Relaxed crystal structures

LiMo2O5(AsO4) (Pmmn), relaxed in r2SCANh:
{"group": "Pmmn", "origin": 2, "cell": {"a": 5.442, "b": 7.561, "c": 8.88}, "sites": [["Li", "2a", 0.25, 0.25, 0.108], ["Mo", "4e", 0.25, 0.0399, 0.7614], ["As", "2b", 0.25, 0.75, 0.4568], ["O", "2a", 0.25, 0.25, 0.8827], ["O", "4e", 0.25, 0.5626, 0.5593], ["O", "4f", 0.0069, 0.25, 0.6456], ["O", "8g", 0.0059, 0.568, 0.8341]]}

LiAsO3 (R-3), relaxed in r2SCANh:
{"group": "R-3", "cell": {"a": 4.794, "c": 14.141}, "sites": [["Li", "6c", 0, 0, 0.3659], ["As", "6c", 0, 0, 0.1614], ["O", "18f", 0.3256, 0.0352, 0.239]]}

LiAsO3 (R3c), relaxed in r2SCANh:
{"group": "R3c", "cell": {"a": 4.82, "c": 12.494}, "sites": [["Li", "6a", 0, 0, 0.288], ["As", "6a", 0, 0, 0.0035], ["O", "18b", 0.0531, 0.343, 0.0773]]}

LiAsO3 (Pnna), relaxed in r2SCANh:
{"group": "Pnna", "cell": {"a": 4.787, "b": 4.677, "c": 7.9}, "sites": [["Li", "4c", 0.25, 0, 0.6939], ["As", "4c", 0.25, 0, 0.0949], ["O", "4d", 0.1016, 0.25, 0.25], ["O", "8e", 0.5683, 0.2005, 0.0779]]}

AsO2 (Pnma), relaxed in r2SCANh:
{"group": "Pnma", "cell": {"a": 8.68, "b": 5.23, "c": 7.335}, "sites": [["As", "4c", 0.2621, 0.25, 0.303], ["As", "4c", 0.077, 0.25, 0.6717], ["O", "4c", 0.9136, 0.25, 0.5637], ["O", "4c", 0.2455, 0.25, 0.5492], ["O", "8d", 0.0939, -0.0042, 0.8166]]}

As4O9 (R-3m), relaxed in r2SCANh:
{"group": "R-3m", "cell": {"a": 8.339, "c": 14.789}, "sites": [["As", "6c", 0, 0, 0.2964], ["As", "18g", 0.321, 0, 0.5], ["O", "18h", 0.1275, -0.1275, 0.0993], ["O", "18h", -0.1172, 0.1172, 0.2321], ["O", "18h", 0.1239, -0.1239, 0.4274]]}

LiAsO3 (Pnma), relaxed in r2SCANh:
{"group": "Pnma", "cell": {"a": 9.201, "b": 8.281, "c": 4.686}, "sites": [["Li", "4c", 0.8338, 0.75, 0.0085], ["Li", "4c", 0.927, 0.75, 0.5217], ["As", "8d", 0.865, 0.0794, -0.0202], ["O", "8d", 0.0364, 0.0799, 0.1952], ["O", "4c", 0.9387, 0.25, 0.7735], ["O", "4c", 0.7857, 0.25, 0.1719], ["O", "8d", 0.7891, 0.9343, 0.2397]]}

LiAsO3 (Fddd), relaxed in r2SCANh:
{"group": "Fddd", "origin": 2, "cell": {"a": 5.841, "b": 7.598, "c": 16.984}, "sites": [["Li", "16g", 0.125, 0.125, 0.052], ["As", "16g", 0.125, 0.125, 0.7068], ["O", "16e", 0.8277, 0.125, 0.125], ["O", "32h", 0.6357, 0.3628, 0.0273]]}

AsO2 (C2/c), relaxed in r2SCANh:
{"group": "C2/c", "cell": {"a": 11.351, "b": 4.467, "c": 5.006, "beta": 103.15}, "sites": [["As", "4c", 0.25, 0.25, 0], ["As", "4e", 0, 0.3055, 0.25], ["O", "8f", 0.1962, 0.0516, 0.6795], ["O", "8f", 0.0935, 0.4071, 0.9596]]}

LiAsO3 (P-31m), relaxed in r2SCANh:
{"group": "P-31m", "cell": {"a": 4.799, "c": 4.912}, "sites": [["Li", "1a", 0, 0, 0], ["Li", "1b", 0, 0, 0.5], ["As", "2d", "1/3", "2/3", 0.5], ["O", "6k", 0.3596, 0, 0.2978]]}

LiAs5O12 (Cm), relaxed in r2SCANh:
{"group": "Im", "cell": {"a": 4.802, "b": 8.345, "c": 9.757, "beta": 89.33}, "sites": [["As", "2a", 0, 0, 0.045], ["Li", "2a", 0.0243, 0, 0.5095], ["As", "4b", 0.0176, 0.3377, 0.2525], ["As", "4b", -0.0031, 0.3315, 0.7564], ["O", "2a", 0.3468, 0, 0.1472], ["O", "4b", 0.8287, 0.1677, 0.1406], ["O", "2a", 0.6255, 0, 0.3478], ["O", "4b", 0.1887, 0.1882, 0.3571], ["O", "2a", 0.3897, 0, 0.6448], ["O", "4b", 0.8266, 0.1891, 0.6456], ["O", "2a", 0.6283, 0, 0.8582], ["O", "4b", 0.1997, 0.1912, 0.8454]]}

LiAs5O12 (P21/m), relaxed in r2SCANh:
{"group": "P2_1/m", "cell": {"a": 4.768, "b": 8.381, "c": 9.775, "beta": 89.62}, "sites": [["As", "2e", 0.2391, 0.25, 0.0576], ["Li", "2e", 0.2614, 0.25, 0.4992], ["As", "4f", 0.2634, 0.5895, 0.266], ["As", "4f", 0.2596, 0.5812, 0.7331], ["O", "2e", 0.583, 0.25, 0.1574], ["O", "4f", 0.0651, 0.4175, 0.1508], ["O", "2e", 0.8722, 0.25, 0.3571], ["O", "4f", 0.4294, 0.4358, 0.3675], ["O", "2e", 0.6102, 0.25, 0.631], ["O", "4f", 0.0603, 0.4368, 0.6437], ["O", "2e", 0.8584, 0.25, 0.843], ["O", "4f", 0.4365, 0.4445, 0.8437]]}

LiAs5O12 (P21/m), relaxed in PBEsol:
{"group": "P2_1/m", "cell": {"a": 4.83, "b": 8.391, "c": 9.443, "beta": 90.02}, "sites": [["As", "2e", 0.2392, 0.25, 0.0292], ["Li", "2e", 0.2577, 0.25, 0.5009], ["As", "4f", 0.2565, 0.5859, 0.2552], ["As", "4f", 0.2583, 0.5822, 0.7422], ["O", "2e", 0.5979, 0.25, 0.1428], ["O", "4f", 0.0654, 0.424, 0.1382], ["O", "2e", 0.8758, 0.25, 0.356], ["O", "4f", 0.4303, 0.4352, 0.3618], ["O", "2e", 0.6161, 0.25, 0.6395], ["O", "4f", 0.063, 0.435, 0.6465], ["O", "2e", 0.8677, 0.25, 0.8613], ["O", "4f", 0.4371, 0.4413, 0.859]]}

LiAs5O12 (P21/m), relaxed in HSE06:
{"group": "P2_1/m", "cell": {"a": 9.664, "b": 8.293, "c": 9.931, "beta": 90.34}, "sites": [["As", "2e", 0.6307, 0.75, 0.0625], ["As", "2e", 0.878, 0.25, 0.0609], ["Li", "2e", 0.6121, 0.75, 0.507], ["Li", "2e", 0.8724, 0.25, 0.4984], ["As", "4f", 0.6234, 0.088, 0.2628], ["As", "4f", 0.8808, 0.578, 0.2716], ["As", "4f", 0.6339, 0.0872, 0.7335], ["As", "4f", 0.8741, 0.576, 0.7344], ["O", "2e", 0.7985, 0.75, 0.1561], ["O", "4f", 0.5474, 0.9256, 0.152], ["O", "2e", 0.4421, 0.75, 0.3633], ["O", "4f", 0.7196, 0.9398, 0.3544], ["O", "2e", 0.8112, 0.75, 0.6478], ["O", "4f", 0.5325, 0.9386, 0.6468], ["O", "2e", 0.4337, 0.75, 0.8454], ["O", "4f", 0.7245, 0.9457, 0.8415], ["O", "2e", 0.0449, 0.25, 0.1537], ["O", "4f", 0.7918, 0.4185, 0.1573], ["O", "2e", 0.6864, 0.25, 0.3652], ["O", "4f", 0.9698, 0.4313, 0.3676], ["O", "2e", 0.0658, 0.25, 0.6362], ["O", "4f", 0.7839, 0.4321, 0.6312], ["O", "2e", 0.6813, 0.25, 0.8425], ["O", "4f", 0.9746, 0.4357, 0.8377]]}

LiAs5O12 (P21/m), relaxed in r2SCANh:
{"group": "P2_1/m", "cell": {"a": 9.633, "b": 8.288, "c": 9.722, "beta": 90.21}, "sites": [["As", "2e", 0.6301, 0.75, 0.0562], ["As", "2e", 0.8777, 0.25, 0.0548], ["Li", "2e", 0.6187, 0.75, 0.5051], ["Li", "2e", 0.8731, 0.25, 0.4998], ["As", "4f", 0.6234, 0.0881, 0.2638], ["As", "4f", 0.8805, 0.5781, 0.2704], ["As", "4f", 0.6323, 0.0872, 0.7357], ["As", "4f", 0.8737, 0.5763, 0.7361], ["O", "2e", 0.7983, 0.75, 0.1526], ["O", "4f", 0.546, 0.9268, 0.1496], ["O", "2e", 0.4432, 0.75, 0.3631], ["O", "4f", 0.719, 0.9384, 0.3564], ["O", "2e", 0.8101, 0.75, 0.6472], ["O", "4f", 0.5334, 0.9377, 0.6448], ["O", "2e", 0.4338, 0.75, 0.8469], ["O", "4f", 0.7236, 0.9453, 0.8462], ["O", "2e", 0.046, 0.25, 0.15], ["O", "4f", 0.7911, 0.4195, 0.1549], ["O", "2e", 0.6878, 0.25, 0.3675], ["O", "4f", 0.9696, 0.4309, 0.368], ["O", "2e", 0.0649, 0.25, 0.6358], ["O", "4f", 0.7838, 0.4316, 0.6317], ["O", "2e", 0.6813, 0.25, 0.8468], ["O", "4f", 0.9744, 0.4357, 0.8418]]}

LiAs5O12 (P-31m), relaxed in HSE06:
{"group": "P-31m", "cell": {"a": 4.8, "c": 9.345}, "sites": [["Li", "1a", 0, 0, 0], ["As", "1b", 0, 0, 0.5], ["As", "4h", "1/3", "2/3", 0.2472], ["O", "6k", 0.3662, 0, 0.3624], ["O", "6k", 0.3701, 0, 0.8534]]}

MoO3 (P21/m), relaxed in r2SCANh:
{"group": "P2_1/m", "cell": {"a": 3.915, "b": 3.663, "c": 7.421, "beta": 103.11}, "sites": [["Mo", "2e", 0.1654, 0.25, 0.2011], ["O", "2e", 0.5923, 0.25, 0.172], ["O", "2e", 0.2192, 0.25, 0.4292], ["O", "2e", 0.9457, 0.25, 0.8736]]}
